Relaxed crystal structures

BiCrGeO5 (Fmm2), relaxed in r2SCAN+U+rVV10:
{"group": "Fmm2", "cell": {"a": 7.481, "b": 15.495, "c": 7.461}, "sites": [["Bi", "8b", 0.25, 0.25, 0], ["Cr", "8c", 0, 0.1119, 0.2494], ["Ge", "8c", 0, 0.1109, 0.7489], ["O", "4a", 0, 0, 0.2859], ["O", "4a", 0, 0, 0.7528], ["O", "8c", 0, 0.1482, 0.9917], ["O", "8c", 0, 0.1517, 0.5104], ["O", "16e", 0.2406, 0.1494, 0.7496]]}

BiCrGeO5 (Pbam), relaxed in r2SCAN+U+rVV10:
{"group": "Pbam", "cell": {"a": 7.55, "b": 8.446, "c": 5.805}, "sites": [["Bi", "4g", 0.1594, 0.1719, 0], ["Cr", "4f", 0, 0.5, 0.2583], ["Ge", "4h", 0.3834, 0.3581, 0.5], ["O", "4e", 0, 0, 0.2968], ["O", "4g", 0.16, 0.4473, 0], ["O", "4h", 0.1601, 0.4196, 0.5], ["O", "8i", 0.3861, 0.2126, 0.2623]]}

BiCrGeO5 (P212121), relaxed in r2SCAN+U+rVV10:
{"group": "P2_12_12_1", "cell": {"a": 6.698, "b": 6.026, "c": 9.222}, "sites": [["Bi", "4a", 0.5367, 0.7884, 0.0802], ["Cr", "4a", 1.0095, -0.0059, 0.2469], ["Ge", "4a", 0.2736, 0.2505, 0.0038], ["O", "4a", 0.1604, 0.2528, 0.1776], ["O", "4a", 0.5262, 0.1923, 0.0924], ["O", "4a", 0.3033, -0.0128, 0.916], ["O", "4a", 0.3522, 0.5147, 0.9346], ["O", "4a", 0.8558, 0.2336, 0.3488]]}

BiCrGeO5 (C2/c), relaxed in r2SCAN+U+rVV10:
{"group": "C2/c", "cell": {"a": 6.65, "b": 8.992, "c": 7.063, "beta": 112.99}, "sites": [["Bi", "4e", 0, 0.316, 0.25], ["Cr", "4a", 0, 0, 0], ["Ge", "4e", 0, 0.6798, 0.25], ["O", "4e", 0, 0.0801, 0.25], ["O", "8f", 0.1098, 0.2077, 0.607], ["O", "8f", 0.1925, 0.4301, 0.9378]]}

BiCrGeO5 (P21/c), relaxed in r2SCAN+U+rVV10:
{"group": "P2_1/n", "cell": {"a": 9.246, "b": 6.698, "c": 6.013, "beta": 90.36}, "sites": [["Bi", "4e", 0.8296, 0.5336, 0.7855], ["Cr", "2a", 0, 0, 0], ["Cr", "2d", 0, 0, 0.5], ["Ge", "4e", 0.7534, 0.2733, 0.2479], ["O", "4e", 0.9266, 0.1595, 0.2475], ["O", "4e", 0.843, 0.526, 0.1962], ["O", "4e", 0.666, 0.3083, 0.9839], ["O", "4e", 0.6846, 0.3489, 0.5133], ["O", "4e", 0.0985, 0.8543, 0.2554]]}

BiCrGeO5 (Pnnm), relaxed in r2SCAN+U+rVV10:
{"group": "Pnnm", "cell": {"a": 6.825, "b": 8.697, "c": 6.372}, "sites": [["Bi", "4g", 0.5245, 0.6762, 0], ["Cr", "4f", 0, 0.5, 0.2209], ["Ge", "4g", 0.3911, 0.3563, 0.5], ["O", "4e", 0.5, 0.5, 0.3155], ["O", "4g", 0.1742, 0.4303, 0], ["O", "4g", 0.1424, 0.4214, 0.5], ["O", "8h", 0.3736, 0.2094, 0.2898]]}

BiCrGeO5 (Pbam), relaxed in r2SCAN+U:
{"group": "Pbam", "cell": {"a": 7.592, "b": 8.461, "c": 5.819}, "sites": [["Bi", "4g", 0.1619, 0.1718, 0], ["Cr", "4f", 0, 0.5, 0.2587], ["Ge", "4h", 0.3832, 0.3587, 0.5], ["O", "4e", 0, 0, 0.2971], ["O", "4g", 0.1589, 0.4476, 0], ["O", "4h", 0.1605, 0.4201, 0.5], ["O", "8i", 0.3862, 0.2127, 0.2629]]}
